Relaxed structures: Pn-3m Cu2O(110) on Fm-3m PbSe(110)

1 cell of Cu2O(110) on 1 of PbSe(110), with [001] along [1-10]; the film is strained by +2.5% and +2.5% in the plane and −4.4% along its normal. The learned potential PET-MAD placed the film on the substrate, for up to three pairs of terminations. DFT then relaxed up to 6 Å on each side of the interface, with the rest of the substrate held and the rest of the film rigid, and the same atoms of each slab alone.

The strained slab of Pn-3m Cu2O(110) alone (32 Cu and 16 O atoms), relaxed in r2SCAN+rVV10:
48
Lattice="4.3452 0 0 0 6.145 0 0 0 34.56" pbc="T T F"
Cu 3.787 3.297 6.638
O 1.982 3.301 7.189
O 0.033 0.229 7.268
Cu 1.068 1.706 7.348
Cu 1.066 4.895 7.348
Cu 3.213 0.234 8.672
Cu 2.876 3.31 8.875
O 1.981 0.24 10.067
Cu 0.95 1.785 10.13
Cu 0.952 4.838 10.13
O 4.237 3.313 10.152
Cu 3.061 0.242 11.546
Cu 3.06 3.314 11.547
O 4.209 0.241 12.981
Cu 0.891 1.775 12.982
O 1.911 3.314 12.981
Cu 0.889 4.852 12.981
Cu 3.06 0.241 14.415
Cu 3.061 3.314 14.414
O 1.911 0.241 15.848
Cu 0.889 1.78 15.848
O 4.209 3.314 15.848
Cu 0.891 4.847 15.849
Cu 3.061 0.242 17.281
Cu 3.06 3.314 17.282
O 4.209 0.241 18.716
Cu 0.891 1.775 18.716
O 1.911 3.314 18.716
Cu 0.889 4.852 18.715
Cu 3.06 0.241 20.149
Cu 3.061 3.314 20.149
O 1.911 0.241 21.583
Cu 0.889 1.78 21.583
O 4.209 3.314 21.583
Cu 0.891 4.847 21.584
Cu 3.061 0.242 23.016
Cu 3.06 3.314 23.017
O 4.25 0.245 24.396
Cu 0.967 1.763 24.434
Cu 0.962 4.869 24.431
O 1.978 3.317 24.492
Cu 2.91 0.239 25.686
Cu 3.165 3.317 25.925
Cu 1.063 1.845 27.208
Cu 1.06 4.787 27.212
O 1.987 0.243 27.334
O 0.015 3.316 27.298
Cu 3.791 0.245 27.939
